Relaxed structures: amorphous P10Se80Te10

A learned potential made each cell by melting and quenching, and DFT then relaxed it at 0 K.

A cell of the glass, with its volume free (P10Se80Te10), relaxed in r2SCAN+rVV10:
100
Lattice="14.5039 0 0 0 14.5039 0 0 0 14.5039" pbc="T T T"
Se 12.365 0.968 0.103
Se 9.713 9.537 0.09
Se 12.535 11.168 0.102
Te 0.411 5.98 0.289
Se 5.16 5.289 0.438
Se 11.285 5.923 0.509
Se 3.502 3.489 0.667
Se 1.896 0.826 0.98
Te 8.766 5.766 1.037
P 8.487 11.049 1.019
Se 9.727 13.031 1.283
Se 3.673 7.115 1.823
Te 11.843 7.922 2.03
P 11.657 12.08 1.971
Se 5.279 1.313 2.083
Se 5.715 8.346 2.072
Te 3.684 10.825 2.146
Se 7.381 0.125 2.43
Se 0.353 3.544 2.59
Se 8.597 3.702 2.629
Se 1.447 12.117 2.702
Se 12.953 13.558 2.815
Se 7.52 10.622 2.858
Se 2.319 8.888 3.096
Se 2.128 14.278 3.133
Se 8.99 7.332 3.421
Se 13.789 7.073 3.546
Se 11.021 10.687 3.709
Se 11.569 2.53 3.831
P 10.312 4.528 3.903
Se 6.71 7.215 3.99
Se 4.674 2.016 4.174
P 13.506 3.66 4.206
Se 5.491 4.296 4.15
Se 7.254 13.845 4.57
Te 3.25 5.288 4.878
Se 5.324 12.32 4.863
P 12.885 5.684 5.072
Se 12.87 10.889 5.162
P 8.277 2.54 5.538
Te 3.789 9.499 5.731
Se 13.976 14.365 5.943
Se 9.414 4.454 5.996
Se 14.421 3.079 6.217
Se 9.491 0.752 6.4
Se 0.323 5.517 6.371
Se 7.995 9.572 6.399
Te 1.164 8.701 6.584
Se 12.441 12.715 6.593
Se 1.549 13.462 6.594
Se 4.822 13.254 6.953
Se 11.375 8.264 7.148
Se 6.822 2.564 7.31
Se 3.356 4.57 7.319
Se 7.698 7.802 7.818
Se 8.01 11.445 7.838
P 7.792 0.571 7.934
Se 11.82 2.863 8.09
Se 4.715 9.798 8.179
Se 9.998 7.054 8.425
P 5.782 11.748 8.364
Se 4.213 6.441 8.506
Se 11.798 10.302 8.61
Se 1.616 13.825 8.911
Se 1.39 9.078 9.026
Se 2.083 1.623 9.072
Se 13.301 1.59 9.41
Se 10.026 3.184 9.594
Se 13.295 6.033 9.591
P 8.89 1.249 9.726
Te 4.553 1.758 9.677
Se 2.519 7.113 9.934
Se 10.263 13.931 9.983
Se 5.705 12.499 10.323
Se 0.488 4.666 10.514
Se 10.63 9.816 10.504
Se 7.486 1.654 11.25
Se 13.655 2.895 11.311
Se 6.683 5.731 11.38
Se 7.043 9.388 11.368
Se 0.061 11.33 11.356
Se 11.955 6.462 11.471
Se 12.247 8.738 11.912
Se 14.176 13.578 11.857
Se 8.191 7.464 12.038
Se 2.283 10.719 11.985
Se 4.307 2.261 12.15
Se 10.107 13.671 12.313
P 11.104 1.2 12.716
Te 4.62 6.339 12.665
Se 0.688 7.728 12.976
Se 5.006 0.336 13.347
Se 5.882 10.063 13.321
Se 8.699 3.946 13.447
Se 1.82 4.109 13.682
Se 2.025 9.537 13.969
Se 7.055 11.975 13.964
Se 2.989 13.849 13.971
Se 9.793 2.079 14.396
Te 14.02 13.377 14.477

A cell of the glass, with its volume free (P10Se80Te10), relaxed in r2SCAN+rVV10:
100
Lattice="14.5384 0 0 0 14.5384 0 0 0 14.5384" pbc="T T T"
Te 3.164 0.592 0.621
Se 8.72 10.923 0.61
Se 0.7 12.037 0.723
Se 4.145 7.451 0.882
Se 9.04 0.098 1.089
Te 6.47 0.012 1.164
P 8.267 7.332 1.22
Se 8.901 3.75 1.317
Se 0.464 4.323 1.369
Se 2.994 12.784 1.389
Te 12.281 12.58 1.537
Te 6.511 10.62 1.849
Se 7.285 5.381 1.922
Se 3.35 9.536 2.017
Se 9.567 12.544 2.148
Se 12.289 1.974 2.629
Se 2.41 3.834 2.579
Se 13.829 9.267 2.742
Se 2.268 1.517 2.859
Se 7.055 8.341 2.894
Se 11.651 5.924 2.968
Se 0.676 7.444 3.322
Te 13.328 4.274 3.425
Se 10.58 9.524 3.546
P 2.645 8.396 3.85
Se 6.068 2.801 4.095
Se 4.525 13.953 4.429
Se 11.25 13.82 4.52
Se 3.798 6.806 4.609
P 12.565 9.098 4.635
P 12.286 1.164 4.706
Se 9.209 2.5 4.95
Se 2.377 10.201 5.185
Se 14.356 0.695 5.467
P 5.157 1.401 5.474
Se 9.22 9.465 5.505
Se 13.25 11.112 5.478
Se 5.674 12.235 5.516
Te 8.536 0.156 5.681
Se 3.316 2.573 6.058
Se 11.291 2.667 6.102
Te 8.149 6.118 6.095
Se 9.682 11.507 6.535
Se 0.665 4.148 6.673
Te 5.97 4.622 6.724
Se 11.77 6.43 6.72
Se 1.424 9.015 6.981
Se 6.514 0.884 7.175
P 0.248 2.171 7.264
Se 4.271 11.713 7.345
Se 11.859 11.197 7.389
Se 10.011 5.194 7.684
Se 2.223 1.069 7.797
Se 3.169 7.834 8.045
Te 6.826 8.331 8.041
Se 12.562 7.796 8.468
Se 0.803 11.96 8.736
Se 13.286 1.84 8.773
Se 5.348 5.706 9.116
Se 9.072 8.609 9.171
Se 5.345 12.385 9.311
Se 14.295 6.525 9.378
Se 3.878 3.878 9.662
Se 4.64 0.069 9.788
Se 8.916 13.307 9.767
Se 10.041 0.795 9.88
Te 0.749 14.245 9.945
Se 3.515 9.103 10.093
Se 5.875 9.519 10.202
Se 8.444 2.524 10.275
Se 13.139 4.805 10.517
Se 0.253 10.482 10.471
Se 9.149 6.784 10.717
Se 12.423 10.584 10.654
Se 2.948 14.1 11.347
Se 4.885 2.841 11.496
Se 8.798 12.34 11.941
Se 4.306 6.908 11.97
Se 11.948 12.36 12.044
Se 9.306 3.611 12.118
P 12.655 2.66 12.406
Se 6.489 12.307 12.411
P 13.276 5.885 12.552
Se 0.332 2.104 12.683
Se 12.543 7.852 12.725
Se 0.999 5.877 12.832
Se 9.497 7.75 12.782
Se 3.687 10.376 13.143
Se 6.067 14.474 13.145
Se 1.099 8.216 13.326
Se 0.46 13.281 13.323
Se 3.831 3.637 13.441
P 3.333 8.315 13.462
Se 11.949 0.875 13.665
Se 5.25 5.533 13.727
Se 7.272 8.035 13.819
Se 12.278 4.388 13.934
Se 8.023 2.678 14
Se 11.997 11.051 14.089
P 14.186 0.639 14.337

A cell of the glass, with its volume free (P10Se80Te10), relaxed in r2SCAN+rVV10:
100
Lattice="14.4724 0 0 0 14.4724 0 0 0 14.4724" pbc="T T T"
Se 2.292 3.532 0.06
Te 12.367 1.829 0.255
Se 1.448 7.114 0.499
Te 10.973 6.866 0.746
Te 10.18 9.619 0.716
Se 0.641 9.221 0.842
Se 4.954 6.026 0.949
Se 13.339 12.425 0.85
Se 9.683 12.886 0.951
Se 13.298 4.179 1.127
Se 5.947 11.342 1.249
Se 1.733 14.329 1.326
P 5.708 9.166 1.772
Se 2.344 12.174 1.988
Se 3.58 1.149 2.079
Se 8.706 3.688 2.139
P 3.113 6.813 2.088
P 11.594 13.042 2.198
Se 11.834 0.71 2.733
Se 7.51 8.256 2.783
Se 3.864 8.808 3.05
Se 7.387 1.934 3.177
Se 13.767 8.152 3.364
Se 13.326 4.375 3.467
Se 11.53 7.729 3.456
Se 2.378 5.524 3.591
Se 5.632 12.021 3.56
Se 11.319 11.66 3.78
Se 1.08 11.849 3.948
Se 11.292 5.276 4.081
Se 6.168 5.177 4.206
Se 7.768 11.966 4.486
Se 0.554 1.113 4.574
P 6.586 7.376 4.718
Se 8.152 2.422 5.368
Se 2.251 2.499 5.514
Se 8.564 6.684 5.58
Se 2.298 12.939 5.636
Se 13.195 1.51 5.996
Te 4.318 5.104 5.977
Se 9.356 0.545 6.207
Te 13.505 8.871 6.206
Se 9.554 8.769 6.332
Se 1.524 8.227 6.424
Te 7.594 10.342 6.506
Se 3.605 11.212 6.57
Se 13.492 12.345 6.889
Te 12.209 6.223 7.018
Te 10.981 11.99 7.078
Se 5.655 1.927 7.362
Se 7.799 13.802 7.483
Se 5.212 7.933 7.742
Se 13.661 0.049 7.786
Se 11.428 3.815 7.799
Se 1.977 1.999 7.868
Se 2.059 10.025 7.859
Se 5.729 4.217 7.953
Se 9.146 3.968 8.226
Se 2.252 4.319 8.718
Se 12.992 8.194 8.687
Se 4.056 1.074 8.794
Se 3.574 7.084 9.21
Se 5.772 9.531 9.433
Se 1.742 12.968 9.547
P 8.089 0.19 9.615
Se 0.104 4.542 9.578
Se 10.672 12.136 9.628
Se 9.878 8.19 9.674
Se 8.012 6.753 9.844
Se 10.349 0.008 9.916
Se 14.025 12.447 10.272
Se 9.483 3.121 10.456
Se 7.289 12.724 10.538
Se 1.004 8.111 10.718
Se 1.257 1.399 10.993
Se 4.994 6.352 10.98
P 6.553 8.075 10.985
Se 3.339 12.015 10.954
Se 7.343 2.571 11.252
P 0.435 3.296 11.501
P 10.523 8.182 11.873
Se 13.877 7.122 12.134
Se 2.701 8.782 12.24
Se 12.542 9.072 12.249
Se 13.593 13.843 12.165
Se 4.047 13.976 12.17
Se 12.893 3.475 12.371
Se 1.957 4.679 12.537
P 6.073 13.055 12.495
Se 10.225 6.193 12.708
Se 5.879 10.882 12.709
Se 9.141 9.679 12.842
Se 7 4.147 12.988
P 12.316 12.285 13.244
Se 1.826 10.494 13.499
Se 10.594 13.803 13.464
Se 6.929 14.176 14.103
Te 9.136 3.068 14.25
Se 5.334 8.049 14.307
Te 4.591 2.16 14.465

A cell of the glass, with its volume free (P10Se80Te10), relaxed in r2SCAN+rVV10:
100
Lattice="14.4962 0 0 0 14.4962 0 0 0 14.4962" pbc="T T T"
P 1.346 5.924 0.033
Se 0.557 7.996 0.29
Se 0.524 12.234 0.421
Se 11.75 10.743 0.767
Se 5.55 11.955 1.023
Se 10.488 1.293 1.181
Se 14.367 1.124 1.406
P 9.726 6.674 1.503
Se 3.611 10.72 1.65
Te 5.239 1.086 1.659
Se 2.712 5.647 1.713
Se 13.947 3.378 1.818
Se 8.8 12.662 1.855
Te 9.705 9.263 2.064
Se 2.123 12.444 2.143
Se 11.73 5.965 2.212
Se 5.412 3.31 2.896
Se 10.286 14.205 2.881
Se 7.682 3.661 3.318
Te 0.9 6.621 3.6
Se 10.849 4.23 3.713
Se 8.091 7.925 3.742
Se 11.552 9.548 3.84
Se 5.052 14.17 3.803
Se 6.042 10.951 4.373
Se 7.096 13.135 4.377
Se 13.558 12.623 4.455
Se 5.178 6.445 4.588
Se 0.449 10.739 4.693
Se 8.392 2.32 5.109
P 11.176 7.69 5.092
Se 1.778 5.119 5.439
Se 7.575 9.539 5.393
Se 13.845 2.867 5.494
Se 11.997 4.444 5.691
Se 13.388 7.489 5.818
Se 0.058 14.148 5.909
Se 3.237 2.119 6.11
P 3.697 6.271 6.062
Se 10.885 0.688 6.35
Se 3.621 12.898 6.277
Se 14.007 9.672 6.584
Se 2.537 8.103 6.658
Se 7.937 5.923 6.762
Se 10.274 8.399 7.077
Se 9.052 12.812 7.137
Te 7.466 3.496 7.208
P 3.645 0.398 7.26
Se 4.153 9.73 7.313
P 10.094 6.141 7.475
Se 14.025 2.535 7.755
Se 7.117 11.648 7.849
Te 12.635 0.176 7.909
Te 1.514 12.268 7.935
Se 5.768 0.635 8.037
Se 4.103 5.038 7.969
Se 10.888 11.712 8.231
Se 2.25 0.05 9.075
Se 3.04 10.483 9.218
Se 6.133 13.222 9.33
Se 7.434 8.841 9.535
Se 9.885 5.965 9.725
Se 4.279 6.641 9.742
Se 2.939 2.656 10.023
Se 14.197 12.307 10.116
Se 0.67 7.933 10.159
Se 8.882 0.487 10.253
Se 12.917 8.537 10.301
Se 12.097 5.508 10.403
Te 6.64 6.57 10.604
Se 9.474 9.215 10.744
Te 10.062 11.762 10.651
Se 11.148 0.183 10.755
Se 8.054 2.627 10.797
Se 11.823 3.212 10.949
Se 0.925 5.687 10.953
Se 1.051 11.307 11.733
P 3.678 2.033 11.938
Se 5.045 0.265 12.026
Se 4.611 11.067 11.974
Se 0.762 0.269 12.25
Se 3.79 8.839 12.453
Se 12.489 9.441 12.513
Se 2.602 5.802 12.616
Se 7.455 12.846 12.675
P 9.26 4.929 12.792
Se 4.982 3.606 13.003
Te 6.968 1.971 13.105
Se 10.982 3.453 13.168
P 1.834 12.95 13.171
Se 2.062 1.768 13.527
P 6.223 11.298 13.48
Se 7.22 9.216 13.575
Se 9.925 6.957 13.718
Se 12.826 7.57 13.863
Te 12.46 0.455 14.303
Se 14.046 4.523 14.262
Se 5.185 8.31 14.295
Se 7.891 4.287 14.441
Se 9.98 11.996 14.357

A cell of the glass, with its volume free (P10Se80Te10), relaxed in r2SCAN+rVV10:
100
Lattice="14.5437 0 0 0 14.5437 0 0 0 14.5437" pbc="T T T"
Se 7.68 1.393 0.111
Se 1.025 2.655 0.201
Te 2.71 7.658 0.304
Te 7.706 4.06 0.598
Se 4.779 11.527 0.641
P 11.897 5.927 0.704
Se 5.205 3.386 0.792
Se 12.3 1 0.854
Se 14.195 5.985 0.883
Te 10.489 10.809 0.99
Se 10.797 4.144 1.135
P 9.646 8.425 1.286
Se 4.295 13.803 1.259
P 6.821 11.463 1.676
Se 14.03 2.388 1.864
P 6.273 7.621 1.945
P 11.633 7.691 2.025
Se 7.945 6.252 2.427
Se 4.487 6.612 2.51
Se 1.211 9.645 2.594
Se 0.466 13.461 2.743
Se 11.496 14.48 2.774
Se 6.791 9.63 3.035
Te 13.806 11.275 3.045
Se 7.293 12.974 3.068
Te 9.34 1.111 3.511
Se 5.102 1.239 3.923
Se 11.138 6.498 3.916
Se 2.964 10.225 4.013
P 9.811 8.226 4.58
Se 9.935 11.466 4.607
Se 9.931 3.243 4.743
Se 4.024 13.905 4.68
Se 14.013 2.824 4.919
Se 4.072 3.127 5.032
Se 5.932 4.503 5.136
Se 11.441 9.714 5.198
Se 0.46 13.693 5.162
Se 0.047 7.051 5.305
Se 1.234 1.309 5.522
Se 1.774 5.591 5.491
Se 3.729 7.104 6.03
Se 2.71 9.151 6.12
Se 6.88 8.608 6.16
Se 8.829 7.199 6.335
Se 5.3 12.876 6.428
Se 12.227 13.78 6.463
Se 13.033 3.951 6.714
Se 9.015 11.865 6.714
Te 10.798 2.778 7.099
Se 7.442 1.906 7.236
Se 6.914 4.199 7.27
Se 10.06 13.939 7.34
Se 14.015 7.643 7.569
Se 14.062 10.811 7.64
Se 3.484 11.965 7.568
Se 11.689 7.439 7.81
Se 13.788 13.191 8.124
Se 6.674 9.41 8.325
Te 1.484 2.915 8.836
Se 6.105 1.213 9.112
Te 5.376 6.998 9.091
Se 7.21 12.274 9.279
Se 2.615 13.277 9.292
Se 13.771 1.866 9.364
Se 9.522 4.504 9.505
Se 4.608 4.483 9.669
Te 11.787 5.649 9.71
Se 2.028 9.276 9.724
P 0.129 10.577 9.79
Se 10.792 11.423 9.985
Se 1.13 5.077 10.18
Se 7.604 14.509 10.299
Se 13.489 8.845 10.783
Se 7.134 7.077 11.045
Se 3.619 12.22 11.19
P 3.154 5.096 11.26
Se 9.633 9.963 11.304
Te 7.114 10.863 11.309
Se 8.122 5.01 11.395
Se 11.44 13.26 11.371
P 1.024 8.099 11.467
Se 13.731 1.482 11.688
Se 10.031 2.051 11.864
Se 0.557 12.564 12.109
Se 4.606 14.045 12.245
Se 2.988 3.017 12.278
Se 12.116 3.027 12.43
Se 5.171 2.732 13.029
Se 12.844 12.382 12.984
Se 11.655 6.876 13.239
Se 4.651 7.044 13.284
Se 1.482 9.362 13.29
Se 9.55 0.502 13.633
Se 0.232 4.676 13.6
Se 9.407 7.449 13.777
P 3.158 14.542 14.004
Se 1.71 12.774 14.162
Se 6.278 8.435 14.319
Se 8.249 11.35 14.44

A cell of the glass, with its volume free (P10Se80Te10), relaxed in r2SCAN+rVV10:
100
Lattice="14.5917 0 0 0 14.5917 0 0 0 14.5917" pbc="T T T"
Se 3.27 5.97 0.192
Se 2.433 0.381 0.317
Se 14.355 12.652 0.609
Te 11.417 3.848 0.69
Se 13.822 4.855 0.727
Se 10.167 6.016 0.69
P 0.266 0.107 0.814
Se 2.799 2.679 0.767
Se 12.999 8.448 0.84
Se 2.663 11.432 1.028
Te 10.421 14.296 1.185
Se 4.783 10.448 1.304
Se 5.049 6.57 1.62
Se 0.5 8.717 1.8
Se 11.072 11.983 1.834
Se 5.911 13.795 1.815
Se 6.931 1.32 2.102
Se 7.835 10.457 2.276
Se 0.134 1.03 2.903
Se 3.767 2.847 2.927
Te 4.207 8.606 3.013
Se 8.024 8.326 3.238
Se 10.39 8.359 3.295
P 12.581 0.322 3.388
Se 9.168 4.186 3.377
Se 1.896 5.861 3.518
P 9.468 11.635 3.49
Se 4.204 13.728 3.486
Se 6.93 4.619 3.795
Se 14.224 6.185 3.967
Se 2.098 3.62 4.336
P 5.181 11.894 4.448
Se 9.677 2.074 4.477
Se 12.017 2.289 4.514
Se 8.777 13.299 4.546
Te 0.939 12.228 4.615
Se 10.431 10.13 4.866
Se 3.297 10.771 4.959
Se 12.873 13.386 4.974
Se 6.472 5.767 5.8
Se 13.401 9.2 5.951
Se 5.183 2.238 6.089
Se 14.153 6.99 6.184
Se 3.332 7.835 6.535
Se 5.993 12.524 6.49
Se 13.951 1.314 6.694
Te 10.317 7.032 6.719
Se 0.296 10.898 6.673
Se 0.096 3.552 7.146
P 5.783 3.971 7.054
Se 10.86 4.589 7.165
Se 4.011 13.62 7.235
Se 8.123 0.237 7.544
Se 2.61 5.821 7.54
Se 10.381 0.871 7.55
Se 1.033 14.421 7.575
Se 6.373 9.305 8.097
Se 4.085 9.153 8.336
Se 7.598 3.74 8.454
Se 12.435 12.517 8.497
Se 4.482 4.984 8.637
Te 12.927 4.513 8.684
Se 7.268 1.592 9.284
Te 9.637 7.816 9.263
P 11.15 14.174 9.253
Se 7.131 7.384 9.377
P 4.553 13.656 9.449
Se 12.946 9.265 9.702
Se 1.198 0.236 9.894
Se 9.627 11.083 9.917
Se 3.192 11.914 9.899
Se 3.4 0.964 10.096
P 11.907 11.12 10.31
Se 12.526 0.871 10.452
Se 9.576 13.338 10.687
Se 9.903 3.513 10.946
Se 1.403 7.595 10.86
Se 0.384 5.484 11.061
Se 10.797 1.593 11.905
Se 11.327 5.19 11.87
Te 14.484 9.406 11.915
Se 6.406 9.997 11.88
Se 12.516 11.81 12.223
Se 0.391 2.113 12.311
Se 5.676 4.129 12.276
Se 1.747 4.012 12.456
Te 4.415 6.322 12.543
Te 3.113 11.983 12.462
Se 10.583 8.347 12.566
Se 5.637 12.031 12.815
P 9.696 6.291 12.966
Se 8.054 0.987 13.323
Se 7.092 8.671 13.683
Se 13.603 6.686 13.924
Se 13.51 1.439 14.093
Se 7.019 3.951 14.223
Se 9.246 9.429 14.23
Se 8.468 13.441 14.16
Se 1.725 9.549 14.519
P 6.261 1.812 14.576
